Relaxed structures from a DFT study of Pt on C's site in SiC (P63mc)

They can include metastable forms and reference structures, such as a clean host or a free molecule. Learned potentials proposed many of the starting structures, and made any amorphous part.

A periodic cell (C47PtSi48), relaxed in r2SCAN:
96
Lattice="0 0 10.0772 9.2335 5.3309 0 0 10.6619 0" pbc="T T T"
Si 0.011 5.338 0.002
Si 3.087 5.337 0.005
Si 4.628 8.003 0.002
Si 6.162 10.667 0.004
C 6.097 5.405 1.829
C 7.725 13.23 1.831
C 4.574 2.64 1.85
C 1.551 2.699 1.882
C 0.014 5.329 1.889
C 3.084 5.325 1.887
C 1.578 7.967 1.881
C 4.623 8.008 1.888
C 7.688 8.047 1.878
C 3.107 10.656 1.882
C 6.147 10.669 1.886
Pt 8.872 5.127 2.017
Si 3.07 1.774 2.509
Si 4.63 4.409 2.526
Si 1.553 4.467 2.515
Si 0.022 7.101 2.511
Si 3.111 7.082 2.515
Si 6.163 7.13 2.511
Si 4.642 9.773 2.514
Si 7.688 9.817 2.514
Si 6.132 12.461 2.524
Si 0.014 1.938 2.557
Si 1.677 9.707 2.557
Si 6.991 14.694 2.793
C 0.016 1.812 4.435
C 3.083 1.781 4.409
C 1.546 4.455 4.409
C 4.605 4.456 4.425
C 0.012 7.117 4.41
C 3.094 7.109 4.408
C 6.17 7.114 4.41
C 1.576 9.77 4.435
C 4.63 9.774 4.408
C 7.702 9.787 4.407
C 6.16 12.422 4.423
C 7.683 4.435 4.489
Si 0.019 0.011 5.017
Si 1.561 2.686 5.044
Si 4.628 2.672 5.036
Si 0.009 5.338 5.034
Si 3.077 5.343 5.047
Si 1.558 7.99 5.038
Si 4.628 8.002 5.034
Si 7.699 8.018 5.037
Si 3.106 10.671 5.043
Si 6.164 10.656 5.047
Si 6.136 5.349 5.075
Si 7.7 13.299 5.075
C 0.014 0.008 6.914
C 1.554 2.679 6.922
C 4.625 2.672 6.925
C 0.01 5.337 6.921
C 3.08 5.341 6.931
C 6.15 5.343 6.943
C 1.557 7.996 6.918
C 4.627 8.003 6.92
C 7.703 8.012 6.917
C 3.097 10.669 6.922
C 6.165 10.66 6.93
C 7.702 13.316 6.943
Si 1.566 0.905 7.532
Si 7.697 6.237 7.524
Si 0.017 8.877 7.525
Si 0.012 3.563 7.551
Si 3.091 3.567 7.558
Si 6.163 3.558 7.56
Si 1.546 6.223 7.561
Si 4.613 6.233 7.564
Si 3.092 8.891 7.551
Si 6.163 8.89 7.56
Si 7.704 11.539 7.564
Si 4.634 11.556 7.558
C 1.575 0.91 9.425
C 0.014 3.562 9.445
C 3.087 3.568 9.444
C 4.616 6.234 9.446
C 7.696 6.247 9.409
C 0.024 8.873 9.411
C 3.092 8.892 9.446
C 6.164 8.892 9.45
C 7.705 11.54 9.446
C 4.632 11.553 9.444
C 6.166 3.56 9.452
C 1.549 6.224 9.451
Si 0.025 0.015 9.899
Si 1.553 2.683 10.07
Si 4.612 2.663 10.068
Si 6.159 5.346 10.051
Si 1.559 7.996 10.068
Si 7.704 8.014 10.067
Si 3.098 10.665 10.07
Si 7.708 13.321 10.052

A periodic cell (C47PtSi48, atomic moments summing to 1 μB), relaxed in r2SCAN:
96
Lattice="0 0 10.0772 9.2335 5.3309 0 0 10.6619 0" pbc="T T T"
Si 4.617 2.667 0.008
Si 0.002 5.335 0.006
Si 3.078 5.336 0.003
Si 4.621 7.997 0.006
Si 6.158 10.66 0.003
Pt 9.128 5.272 1.84
C 1.577 2.726 1.887
C 4.61 2.662 1.893
C 0.002 5.338 1.894
C 3.064 5.346 1.883
C 6.068 5.344 1.882
C 1.554 7.984 1.89
C 4.625 7.994 1.894
C 7.691 8.016 1.888
C 6.157 10.641 1.883
C 3.144 10.664 1.889
C 7.66 13.239 1.882
Si 3.078 1.778 2.528
Si 4.57 4.439 2.521
Si 1.548 4.483 2.518
Si 3.098 7.094 2.52
Si 6.159 7.104 2.53
Si 4.655 9.76 2.518
Si 7.692 9.797 2.519
Si 6.128 12.398 2.521
Si 9.231 12.444 2.531
Si 0.047 1.977 2.613
Si 1.732 9.712 2.621
Si 7.376 14.915 2.654
C 3.074 1.775 4.422
C 4.599 4.438 4.413
C 1.54 4.459 4.41
C 0 7.117 4.424
C 3.09 7.101 4.411
C 6.164 7.103 4.423
C 4.632 9.766 4.411
C 7.695 9.788 4.411
C 6.143 12.425 4.413
C 0.006 1.833 4.468
C 7.634 4.407 4.493
C 1.592 9.75 4.473
Si -0.001 -0.001 4.975
Si 4.615 2.664 5.043
Si 0.002 5.337 5.043
Si 3.076 5.334 5.046
Si 4.623 7.995 5.042
Si 6.157 10.659 5.046
Si 1.553 2.693 5.057
Si 6.122 5.327 5.067
Si 1.559 7.978 5.055
Si 7.69 8.022 5.052
Si 3.11 10.66 5.059
Si 7.674 13.299 5.068
C -0.001 0 6.897
C 1.551 2.687 6.923
C 4.62 2.668 6.931
C 0.002 5.332 6.93
C 3.079 5.334 6.932
C 6.131 5.332 6.931
C 1.555 7.98 6.921
C 4.619 7.998 6.929
C 7.689 8.019 6.919
C 3.103 10.662 6.924
C 6.158 10.662 6.932
C 7.684 13.306 6.932
Si 1.571 0.907 7.499
Si 7.668 6.24 7.497
Si 0.004 8.853 7.5
Si 0.004 3.557 7.555
Si 3.087 3.561 7.568
Si 6.157 3.555 7.562
Si 1.541 6.215 7.567
Si 4.609 6.228 7.57
Si 3.083 8.887 7.556
Si 6.153 8.889 7.566
Si 7.698 11.54 7.571
Si 4.627 11.555 7.568
C 1.588 0.918 9.37
C 7.652 6.252 9.367
C 0.007 8.838 9.371
C 0.006 3.557 9.453
C 3.087 3.562 9.457
C 6.16 3.557 9.457
C 1.541 6.221 9.458
C 4.612 6.225 9.457
C 3.083 8.89 9.454
C 6.157 8.888 9.457
C 7.697 11.544 9.458
C 4.627 11.555 9.458
Si 0.003 0.008 9.731
Si 1.546 2.671 10.07
Si 6.157 5.333 10.071
Si 1.544 8.003 10.069
Si 7.701 7.999 10.067
Si 3.084 10.666 10.071
Si 7.696 13.328 10.072

A periodic cell (C47PtSi48, charge +2), relaxed in r2SCAN:
96
Lattice="0 0 10.0772 9.2335 5.3309 0 0 10.6619 0" pbc="T T T"
Si 1.545 2.693 0.001
Si 4.619 2.667 0.007
Si 0.007 5.34 0.007
Si 3.084 5.336 0.001
Si 4.628 7.997 0.007
Si 3.105 10.653 0.001
Si 6.163 10.664 0.001
Si 7.68 13.319 -0.001
Pt 0.01 0.005 1.621
C 1.571 2.706 1.894
C 4.618 2.666 1.895
C 0.007 5.34 1.894
C 3.081 5.337 1.885
C 6.119 5.339 1.891
C 1.562 7.96 1.891
C 4.628 7.997 1.894
C 7.674 8.034 1.89
C 3.128 10.668 1.894
C 6.161 10.661 1.885
C 7.683 13.291 1.892
Si 3.089 1.783 2.539
Si 4.588 4.434 2.53
Si 1.554 4.485 2.528
Si 0.004 7.103 2.538
Si 3.112 7.085 2.529
Si 6.154 7.114 2.537
Si 4.661 9.764 2.528
Si 7.692 9.814 2.529
Si 6.134 12.418 2.53
Si 0.006 2.017 2.618
Si 7.498 4.329 2.617
Si 1.751 9.658 2.619
C 3.083 1.779 4.426
C 4.613 4.441 4.417
C 1.546 4.455 4.417
C 0.007 7.112 4.425
C 3.093 7.105 4.417
C 6.163 7.112 4.424
C 4.632 9.773 4.416
C 7.7 9.788 4.416
C 6.153 12.436 4.417
C 0.007 1.806 4.462
C 7.679 4.433 4.461
C 1.567 9.764 4.463
Si 0.008 0.004 5.03
Si 4.623 2.669 5.05
Si 0.008 5.335 5.048
Si 3.085 5.334 5.049
Si 4.624 8 5.048
Si 6.163 10.665 5.049
Si 1.566 2.691 5.052
Si 6.133 5.341 5.05
Si 1.557 7.971 5.051
Si 7.682 8.024 5.051
Si 3.114 10.671 5.053
Si 7.692 13.302 5.05
C 1.553 2.693 6.927
C 4.623 2.669 6.934
C 0.008 5.334 6.933
C 3.085 5.335 6.933
C 6.139 5.329 6.925
C 1.563 7.982 6.926
C 4.624 8 6.933
C 7.695 8.023 6.926
C 3.11 10.659 6.927
C 6.163 10.665 6.933
C 7.685 13.313 6.925
C 0.007 0.003 6.977
Si 7.639 6.259 7.494
Si 0.008 8.815 7.495
Si 1.611 11.591 7.497
Si 0.008 3.566 7.563
Si 3.097 3.568 7.569
Si 6.157 3.554 7.562
Si 1.55 6.209 7.569
Si 4.61 6.229 7.568
Si 3.093 8.884 7.564
Si 6.152 8.898 7.568
Si 7.7 11.539 7.568
Si 4.64 11.559 7.569
Si 0.006 0.003 9.409
C 1.596 0.921 9.412
C 7.653 6.25 9.409
C 0.006 8.833 9.41
C 0.008 3.561 9.458
C 3.088 3.561 9.46
C 6.161 3.557 9.456
C 1.547 6.221 9.459
C 4.621 6.225 9.459
C 3.088 8.888 9.458
C 6.161 8.89 9.459
C 4.628 11.555 9.46
C 7.702 11.551 9.459
Si 6.142 5.322 10.076
Si 1.565 7.99 10.076
Si 7.702 8.022 10.075

A periodic cell (C47PtSi48, charge -2), relaxed in r2SCAN:
96
Lattice="0 0 10.0772 9.2335 5.3309 0 0 10.6619 0" pbc="T T T"
Si 4.619 2.668 0.009
Si 0.002 5.337 0.01
Si 3.078 5.338 0.011
Si 4.622 7.998 0.009
Si 6.159 10.661 0.011
C 1.58 2.734 1.888
C 4.603 2.657 1.881
C 0.005 5.336 1.895
C 3.063 5.345 1.888
C 6.039 5.37 1.865
C 1.557 7.998 1.892
C 4.625 7.997 1.893
C 7.703 8.012 1.888
C 6.154 10.64 1.888
C 3.149 10.662 1.891
C 7.668 13.198 1.864
Pt 9.037 15.878 1.91
Si 3.076 1.776 2.519
Si 4.595 4.434 2.523
Si 1.548 4.48 2.515
Si 0.002 7.119 2.522
Si 3.095 7.101 2.515
Si 6.166 7.104 2.521
Si 4.65 9.762 2.515
Si 7.697 9.792 2.515
Si 6.137 12.421 2.523
Si 0.074 1.936 2.612
Si 1.707 9.756 2.628
Si 7.254 14.843 2.694
C 4.59 4.44 4.416
C 1.543 4.468 4.411
C 0.001 7.125 4.423
C 3.098 7.098 4.409
C 6.171 7.099 4.421
C 4.642 9.764 4.411
C 7.697 9.795 4.409
C 3.074 12.436 4.42
C 6.141 12.416 4.416
C 0.011 1.865 4.477
C 1.626 9.735 4.489
C 7.606 15.052 4.528
Si 9.232 15.988 4.876
Si 4.619 2.666 5.039
Si 0.004 5.343 5.038
Si 3.077 5.337 5.044
Si 4.63 7.993 5.038
Si 6.161 10.656 5.044
Si 1.549 2.701 5.06
Si 6.118 5.314 5.078
Si 1.574 7.982 5.056
Si 7.702 8.031 5.051
Si 3.117 10.652 5.064
Si 7.662 13.302 5.08
C 0.004 0.004 6.851
C 1.557 2.69 6.924
C 4.624 2.67 6.93
C 0.004 5.333 6.928
C 3.077 5.336 6.934
C 6.126 5.34 6.937
C 1.559 7.976 6.919
C 4.62 7.999 6.927
C 7.688 8.025 6.913
C 3.109 10.666 6.927
C 6.159 10.66 6.934
C 7.688 13.298 6.939
Si 1.561 0.902 7.499
Si 0.007 3.556 7.549
Si 7.683 6.239 7.482
Si 0.01 8.869 7.488
Si 3.089 3.561 7.571
Si 6.163 3.559 7.562
Si 1.539 6.221 7.57
Si 4.611 6.231 7.575
Si 3.082 8.891 7.551
Si 6.157 8.885 7.568
Si 7.701 11.539 7.576
Si 4.628 11.558 7.572
C 7.655 6.265 9.332
C 0.018 8.839 9.341
C 1.585 0.917 9.361
C 0.01 3.56 9.451
C 3.09 3.567 9.457
C 6.165 3.56 9.459
C 1.542 6.224 9.461
C 4.609 6.227 9.457
C 3.086 8.893 9.452
C 6.159 8.888 9.458
C 7.696 11.541 9.457
C 4.631 11.556 9.458
Si 9.223 5.337 9.801
Si 1.549 2.662 10.073
Si 6.179 5.346 10.073
Si 1.536 8.013 10.071
Si 7.705 7.989 10.068
Si 3.076 10.674 10.075
Si 7.719 13.34 10.074

A periodic cell (C47PtSi48, charge -1, atomic moments summing to 0.5 μB), relaxed in r2SCAN:
96
Lattice="0 0 10.0772 9.2335 5.3309 0 0 10.6619 0" pbc="T T T"
Si 0.008 5.338 0.006
Si 3.086 5.335 0.011
Si 4.626 8.001 0.005
Si 6.161 10.667 0.011
C 6.095 5.407 1.835
C 7.728 13.232 1.836
C 4.577 2.642 1.852
C 1.555 2.702 1.885
C 0.016 5.332 1.892
C 3.088 5.327 1.891
C 1.576 7.976 1.886
C 4.627 8.009 1.89
C 7.695 8.039 1.884
C 3.112 10.657 1.886
C 6.153 10.671 1.89
Pt 8.898 5.139 1.961
Si 3.07 1.773 2.51
Si 4.647 4.406 2.529
Si 1.556 4.466 2.515
Si 0.023 7.107 2.514
Si 3.109 7.088 2.514
Si 6.167 7.128 2.514
Si 4.644 9.776 2.514
Si 7.693 9.811 2.514
Si 6.139 12.48 2.528
Si 0.027 1.92 2.582
Si 1.673 9.726 2.586
Si 7.06 14.735 2.795
C 3.079 1.778 4.411
C 4.598 4.45 4.426
C 1.544 4.459 4.41
C 0.007 7.122 4.416
C 3.096 7.104 4.408
C 6.171 7.107 4.416
C 4.633 9.77 4.41
C 7.7 9.791 4.408
C 6.152 12.418 4.426
C 0.012 1.833 4.455
C 7.646 4.414 4.535
C 1.594 9.755 4.458
Si 0.008 0.004 4.968
Si 1.555 2.691 5.048
Si 4.624 2.669 5.038
Si 0.007 5.341 5.034
Si 3.076 5.34 5.043
Si 1.566 7.987 5.043
Si 4.629 7.997 5.034
Si 7.701 8.024 5.042
Si 3.108 10.663 5.049
Si 6.163 10.656 5.043
Si 6.124 5.335 5.087
Si 7.682 13.297 5.087
C 0.01 0.007 6.887
C 1.556 2.684 6.921
C 4.625 2.671 6.928
C 0.008 5.335 6.923
C 3.079 5.34 6.93
C 6.138 5.344 6.946
C 1.56 7.987 6.915
C 4.624 8.002 6.923
C 7.697 8.021 6.913
C 3.102 10.667 6.921
C 6.163 10.659 6.93
C 7.697 13.306 6.947
Si 1.565 0.904 7.514
Si 0.011 3.56 7.55
Si 7.691 6.242 7.504
Si 0.017 8.872 7.506
Si 3.09 3.565 7.562
Si 6.164 3.558 7.563
Si 1.544 6.222 7.565
Si 4.61 6.234 7.57
Si 3.088 8.891 7.55
Si 6.16 8.889 7.564
Si 7.703 11.537 7.571
Si 4.632 11.555 7.562
C 1.581 0.914 9.393
C 0.012 3.562 9.447
C 3.087 3.567 9.447
C 7.678 6.259 9.366
C 0.025 8.854 9.369
C 3.09 8.892 9.447
C 4.631 11.553 9.447
C 6.168 3.561 9.457
C 1.547 6.223 9.456
C 4.612 6.231 9.451
C 6.162 8.892 9.454
C 7.702 11.541 9.451
Si 0.01 0.01 9.837
Si 1.55 2.673 10.07
Si 4.613 2.664 10.072
Si 6.171 5.352 10.056
Si 1.55 8.002 10.069
Si 7.705 8.005 10.067
Si 3.087 10.668 10.07
Si 7.72 13.33 10.057

A periodic cell (C47PtSi48, charge +1, atomic moments summing to 0.5 μB), relaxed in r2SCAN:
96
Lattice="0 0 10.0772 9.2335 5.3309 0 0 10.6619 0" pbc="T T T"
Si 0.006 5.338 0.001
Si 4.626 7.999 0.001
C 1.573 2.714 1.878
C 4.609 2.661 1.882
C 0.001 5.336 1.89
C 3.057 5.342 1.876
C 6.066 5.362 1.862
C 1.561 7.966 1.88
C 4.622 7.995 1.889
C 7.678 8.031 1.878
C 6.151 10.638 1.876
C 3.133 10.667 1.879
C 7.675 13.232 1.863
Pt 9.007 5.203 1.956
Si 3.081 1.78 2.523
Si 4.561 4.437 2.52
Si 1.543 4.48 2.518
Si 0.005 7.104 2.527
Si 3.104 7.088 2.52
Si 6.156 7.115 2.527
Si 4.649 9.758 2.518
Si 7.689 9.806 2.52
Si 6.121 12.392 2.52
Si 0.026 2.002 2.577
Si 1.744 9.684 2.579
Si 7.173 14.801 2.726
C 0.011 1.812 4.438
C 3.082 1.779 4.414
C 4.609 4.446 4.412
C 1.543 4.454 4.408
C 0.005 7.116 4.418
C 3.089 7.107 4.41
C 6.165 7.108 4.418
C 1.574 9.766 4.439
C 4.629 9.771 4.408
C 7.699 9.784 4.41
C 6.154 12.431 4.412
C 7.661 4.423 4.496
Si 0.01 0.006 5.011
Si 1.562 2.688 5.048
Si 4.623 2.669 5.04
Si 0.005 5.334 5.04
Si 3.077 5.338 5.044
Si 1.553 7.983 5.046
Si 4.622 7.999 5.04
Si 7.691 8.016 5.045
Si 3.108 10.671 5.048
Si 6.161 10.658 5.044
Si 6.125 5.345 5.076
Si 7.691 13.293 5.076
C 0.008 0.005 6.912
C 1.552 2.683 6.922
C 4.625 2.67 6.925
C 0.006 5.334 6.924
C 3.082 5.337 6.928
C 6.145 5.338 6.944
C 1.553 7.993 6.923
C 4.622 8 6.924
C 7.699 8.01 6.922
C 3.099 10.665 6.922
C 6.162 10.662 6.928
C 7.695 13.315 6.944
Si 1.571 0.907 7.513
Si 7.687 6.236 7.519
Si 0.01 8.87 7.52
Si 0.009 3.561 7.554
Si 3.092 3.564 7.558
Si 6.159 3.556 7.562
Si 1.544 6.218 7.559
Si 4.61 6.231 7.566
Si 3.089 8.889 7.554
Si 6.157 8.89 7.559
Si 7.701 11.538 7.567
Si 4.633 11.557 7.559
C 1.589 0.918 9.405
C 0.011 3.561 9.45
C 3.091 3.566 9.448
C 1.543 6.223 9.449
C 7.683 6.242 9.416
C 0.013 8.864 9.417
C 3.089 8.891 9.45
C 6.16 8.888 9.448
C 4.633 11.557 9.449
C 6.163 3.558 9.455
C 4.617 6.229 9.452
C 7.702 11.546 9.452
Si 0.034 0.02 9.807
Si 1.553 2.686 10.064
Si 4.619 2.667 10.075
Si 3.08 5.339 10.071
Si 6.151 5.334 10.06
Si 1.556 7.995 10.065
Si 7.702 8.013 10.064
Si 3.101 10.664 10.065
Si 6.162 10.661 10.071
Si 7.695 13.322 10.061

A periodic cell (C47PtSi48), relaxed in r2SCAN:
96
Lattice="0 0 10.0772 9.2335 5.3309 0 0 10.6619 0" pbc="T T T"
Si 4.625 2.674 0.004
Si 0.002 5.328 0.006
Si 3.09 5.334 0.004
Si 6.161 5.333 0.008
Si 1.539 7.985 0.01
Si 4.61 8.005 0.008
Si 3.076 10.665 0.005
Si 6.146 10.666 0.009
Si 7.699 13.316 0.009
C 1.638 2.723 1.793
C 7.615 8.044 1.806
C 0.002 10.571 1.809
Si 0.017 1.79 1.925
C 0.001 5.321 1.9
C 3.092 5.341 1.89
C 6.168 5.337 1.902
C 1.542 7.986 1.895
C 4.609 8.003 1.894
C 3.07 10.668 1.9
C 6.148 10.668 1.893
C 4.633 13.333 1.89
C 7.697 13.315 1.895
Si 3.085 1.793 2.512
Si 1.557 4.441 2.512
Si 4.624 4.446 2.52
Si 0.001 7.1 2.523
Si 3.079 7.11 2.517
Si 6.151 7.122 2.517
Si 1.529 9.764 2.519
Si 4.611 9.777 2.523
Si 7.681 9.77 2.519
Si 6.158 12.437 2.517
Si 7.705 15.092 2.517
Pt 9.211 7.088 4.184
C 4.624 4.445 4.416
C 1.558 4.465 4.418
C 0 7.098 4.42
C 3.078 7.111 4.411
C 6.125 7.111 4.423
C 1.549 9.746 4.423
C 4.609 9.776 4.419
C 7.677 9.794 4.422
C 3.107 12.442 4.417
C 6.157 12.434 4.411
C 7.683 15.073 4.424
Si 0.002 5.324 5.045
Si 3.101 5.348 5.043
Si 6.159 5.331 5.047
Si 1.543 7.966 5.047
Si 4.588 8.006 5.045
Si 3.074 10.664 5.044
Si 6.132 10.679 5.046
Si 4.643 13.336 5.043
Si 7.689 13.294 5.045
Si 1.692 2.753 5.152
Si 7.524 8.091 5.179
Si 9.231 15.792 5.184
C 0 5.33 6.926
C 3.088 5.338 6.924
C 6.154 5.329 6.929
C 1.54 7.982 6.93
C 4.606 8.001 6.929
C 3.077 10.661 6.926
C 6.145 10.668 6.929
C 4.628 13.331 6.925
C 7.695 13.314 6.929
C 1.571 2.683 6.987
C 7.656 8.017 7.009
C -0.001 10.615 7.012
Si 0.001 3.567 7.569
Si 3.119 3.576 7.578
Si 1.546 6.21 7.566
Si 4.621 6.227 7.567
Si 7.684 6.212 7.574
Si 0.002 8.835 7.595
Si 3.069 8.884 7.568
Si 6.115 8.909 7.592
Si 1.551 11.542 7.569
Si 7.69 11.542 7.568
Si 4.613 11.558 7.566
Si 6.166 14.213 7.567
C 0.004 3.569 9.44
C 3.118 3.576 9.435
C 7.685 6.213 9.444
C 0.004 8.843 9.45
C 6.122 8.908 9.448
C 1.554 11.546 9.441
C 1.547 6.211 9.459
C 4.625 6.229 9.461
C 3.07 8.886 9.461
C 7.692 11.542 9.46
C 4.614 11.56 9.459
C 6.17 14.216 9.46
Si 1.566 2.681 10.025
Si 7.677 8.008 10.032
Si 0.002 10.641 10.033

A periodic cell (C47PtSi48, atomic moments summing to 1 μB), relaxed in r2SCAN:
96
Lattice="0 0 10.0772 9.2335 5.3309 0 0 10.6619 0" pbc="T T T"
Si 0 5.324 -0.001
Si 3.091 5.339 0.005
Si 6.162 5.334 0.001
Si 1.539 7.983 0.007
Si 4.607 8.003 0.004
Si 6.145 10.666 0.005
Si 4.631 13.333 0.005
Si 7.695 13.313 0.006
C 1.588 2.694 1.803
C 7.649 8.02 1.814
C 9.231 15.942 1.815
C 3.088 5.34 1.887
C 6.163 5.334 1.892
C 1.536 7.989 1.891
C 4.609 8 1.887
C 3.068 10.665 1.891
C 6.148 10.661 1.889
C 9.232 10.652 1.891
C 4.63 13.331 1.888
C 7.693 13.316 1.888
Si 9.232 7.109 2.184
Si 3.083 1.788 2.503
Si 1.551 4.443 2.505
Si 4.621 4.445 2.518
Si 3.076 7.113 2.519
Si 6.15 7.114 2.511
Si 1.525 9.768 2.51
Si 4.607 9.774 2.519
Si 7.685 9.764 2.51
Si 6.157 12.432 2.519
Si 9.23 12.43 2.519
Si 7.697 15.094 2.512
Pt 0.094 1.812 4.4
C 4.622 4.447 4.412
C 1.578 4.528 4.4
C 3.073 7.128 4.41
C 6.082 7.108 4.41
C 1.532 9.748 4.412
C 4.601 9.776 4.414
C 7.671 9.78 4.412
C 3.157 12.433 4.399
C 6.161 12.419 4.41
C 9.228 12.425 4.414
C 7.649 15.027 4.41
Si 6.154 5.328 5.037
Si 3.108 5.368 5.042
Si 1.534 7.966 5.041
Si 4.573 8.012 5.04
Si 3.065 10.666 5.036
Si 6.127 10.672 5.04
Si 9.232 10.651 5.036
Si 4.657 13.335 5.042
Si 7.681 13.275 5.041
Si 7.483 8.064 5.138
Si 9.176 15.752 5.149
Si 1.867 2.865 5.181
C 0 5.324 6.92
C 3.091 5.346 6.928
C 6.155 5.329 6.922
C 1.536 7.982 6.926
C 4.603 8.005 6.927
C 3.071 10.664 6.92
C 6.143 10.664 6.926
C 4.635 13.33 6.927
C 7.694 13.307 6.928
C 1.583 2.691 7.013
C 7.655 8.011 6.986
C 9.226 15.944 6.994
Si 0.001 3.557 7.556
Si 3.125 3.581 7.583
Si 1.545 6.209 7.561
Si 4.623 6.231 7.562
Si 7.685 6.212 7.56
Si 3.064 8.886 7.56
Si 6.119 8.904 7.582
Si 1.542 11.548 7.555
Si 7.689 11.536 7.561
Si 4.612 11.558 7.56
Si 6.169 14.213 7.562
Si 9.232 14.168 7.587
C 0.001 3.557 9.439
C 7.693 6.218 9.441
C 6.125 8.903 9.449
C 1.543 11.549 9.439
C 3.123 3.58 9.452
C 1.544 6.21 9.455
C 4.627 6.23 9.455
C 0.001 8.846 9.453
C 3.068 8.885 9.454
C 7.691 11.54 9.454
C 4.612 11.557 9.454
C 6.17 14.217 9.456
Si 1.57 2.683 10.019
Si 7.672 8.009 10.027
Si 0 10.634 10.028
Si 3.072 10.664 10.076

A periodic cell (C47PtSi48, charge +2), relaxed in r2SCAN:
96
Lattice="0 0 10.0772 9.2335 5.3309 0 0 10.6619 0" pbc="T T T"
Si 0 5.33 -0.001
Si 3.086 5.34 0.003
Si 6.156 5.329 0.001
Si 1.543 7.983 0.002
Si 4.604 7.997 0.003
Si 3.078 10.66 0
Si 6.147 10.67 0.003
Si 4.629 13.327 0.004
Si 7.691 13.314 0.003
C 1.571 2.682 1.841
C 7.663 8.011 1.84
C -0.001 10.623 1.841
C -0.001 5.323 1.893
C 3.085 5.332 1.887
C 6.16 5.332 1.894
C 1.537 7.986 1.886
C 4.61 7.999 1.887
C 3.073 10.662 1.893
C 6.147 10.662 1.886
C 4.623 13.329 1.887
C 7.696 13.317 1.887
Si 0 1.774 2.193
Si 4.619 4.442 2.515
Si 1.548 4.451 2.501
Si 3.076 7.107 2.509
Si 6.141 7.109 2.503
Si 1.542 9.757 2.501
Si 4.611 9.773 2.515
Si 7.683 9.78 2.5
Si 3.091 12.439 2.502
Si 6.155 12.435 2.51
Si 9.232 12.432 2.515
Si 7.689 15.088 2.503
C 4.625 4.445 4.412
C 1.565 4.486 4.404
C 3.076 7.11 4.403
C 6.102 7.106 4.406
Pt 9.226 7.115 4.444
C 1.569 9.726 4.403
C 4.609 9.774 4.412
C 7.669 9.819 4.403
C 3.13 12.435 4.404
C 6.157 12.434 4.403
C 9.232 12.428 4.412
C 7.667 15.056 4.406
Si 0.001 5.334 5.046
Si 6.152 5.327 5.049
Si 3.114 5.36 5.045
Si 1.546 7.945 5.046
Si 4.566 8.011 5.043
Si 3.083 10.658 5.046
Si 6.116 10.694 5.045
Si 4.662 13.342 5.045
Si 7.685 13.275 5.044
Si 1.83 2.83 5.159
Si 7.395 8.168 5.163
Si 0.002 10.326 5.155
C 0 5.331 6.922
C 3.086 5.336 6.927
C 6.154 5.328 6.925
C 1.54 7.984 6.927
C 4.607 7.999 6.925
C 3.079 10.659 6.923
C 6.147 10.666 6.926
C 4.627 13.329 6.927
C 7.693 13.315 6.926
C 1.564 2.678 6.977
C 7.671 8.009 6.979
C 0.001 10.633 6.975
Si 0.002 3.573 7.561
Si 3.125 3.578 7.59
Si 1.544 6.211 7.565
Si 4.621 6.225 7.565
Si 7.679 6.207 7.562
Si 0.001 8.832 7.587
Si 3.07 8.883 7.565
Si 6.111 8.909 7.589
Si 1.557 11.539 7.562
Si 7.691 11.541 7.565
Si 4.614 11.556 7.565
Si 6.165 14.213 7.566
C 0.001 3.555 9.444
C 7.694 6.218 9.444
C 1.542 11.549 9.445
C 3.103 3.567 9.459
C 1.542 6.211 9.454
C 4.623 6.224 9.454
C 0 8.856 9.456
C 3.071 8.885 9.454
C 6.132 8.897 9.457
C 7.693 11.542 9.454
C 4.612 11.555 9.454
C 6.164 14.216 9.455
Si 1.561 2.677 10.025
Si 7.673 8.007 10.024
Si 0 10.635 10.024

A periodic cell (C47PtSi48, charge -2), relaxed in r2SCAN:
96
Lattice="0 0 10.0772 9.2335 5.3309 0 0 10.6619 0" pbc="T T T"
Si 6.166 5.336 0.001
Si 1.536 7.978 0.01
Si 4.609 8.002 0.007
Si 6.139 10.667 0.009
Si 7.695 13.316 0.008
C 1.607 2.704 1.769
C 7.649 8.017 1.822
C 9.229 15.941 1.823
C 3.087 5.339 1.877
C 6.167 5.336 1.887
C 1.538 7.985 1.894
C 4.607 7.996 1.889
C 3.064 10.656 1.882
C 6.145 10.665 1.893
C 9.222 10.652 1.882
C 4.63 13.33 1.877
C 7.69 13.316 1.89
Si 0.02 1.789 2.207
Si 3.072 1.786 2.491
Si 1.544 4.433 2.493
Si 4.621 4.444 2.511
Si 3.075 7.106 2.528
Si 6.154 7.117 2.517
Si 1.515 9.769 2.523
Si 4.604 9.77 2.522
Si 7.68 9.754 2.523
Si 6.152 12.435 2.529
Si 9.226 12.428 2.523
Si 7.702 15.096 2.518
Pt 0.222 1.896 4.425
C 1.54 4.545 4.369
C 4.636 4.454 4.392
C 3.075 7.112 4.418
C 6.093 7.108 4.411
C 1.519 9.741 4.417
C 4.598 9.767 4.415
C 7.657 9.771 4.417
C 3.158 12.389 4.367
C 6.151 12.43 4.419
C 9.218 12.426 4.416
C 7.659 15.043 4.412
Si 6.157 5.33 5.029
Si 1.53 7.962 5.039
Si 4.582 8.003 5.038
Si 9.214 10.644 5.028
Si 3.052 10.653 5.028
Si 6.123 10.67 5.039
Si 7.68 13.29 5.038
Si 4.604 2.688 5.051
Si 3.093 5.315 5.05
Si 7.535 8.019 5.134
Si 9.17 15.832 5.138
Si 2.061 2.971 5.265
C 6.148 5.325 6.923
C 3.082 5.365 6.936
C 1.529 7.978 6.926
C 4.602 8.005 6.927
C 9.223 10.649 6.918
C 3.061 10.658 6.918
C 6.136 10.66 6.926
C 4.647 13.313 6.936
C 7.694 13.309 6.927
C 1.543 2.668 7.048
C 7.636 8.009 6.995
C 9.215 15.932 6.998
Si 3.111 3.572 7.517
Si 1.522 0.879 7.558
Si 1.54 6.208 7.559
Si 4.614 6.23 7.562
Si 7.686 6.213 7.562
Si 3.06 8.877 7.557
Si 6.118 8.901 7.58
Si 9.219 8.875 7.559
Si 7.679 11.537 7.557
Si 4.608 11.554 7.559
Si 6.164 14.205 7.562
Si 9.23 14.171 7.581
C 3.133 3.584 9.415
C 7.693 6.217 9.444
C 9.229 8.892 9.44
C 1.542 11.542 9.44
C 1.54 6.206 9.454
C 4.631 6.232 9.455
C 0.003 8.846 9.454
C 3.067 8.879 9.452
C 6.126 8.905 9.453
C 7.684 11.543 9.451
C 4.606 11.555 9.454
C 6.174 14.22 9.456
Si 1.575 2.686 10.005
Si 7.681 8.002 10.047
Si 9.232 15.975 10.048
Si 4.623 2.678 10.072
Si 3.093 5.329 10.071
Si 3.067 10.66 10.074
Si 9.227 10.653 10.074
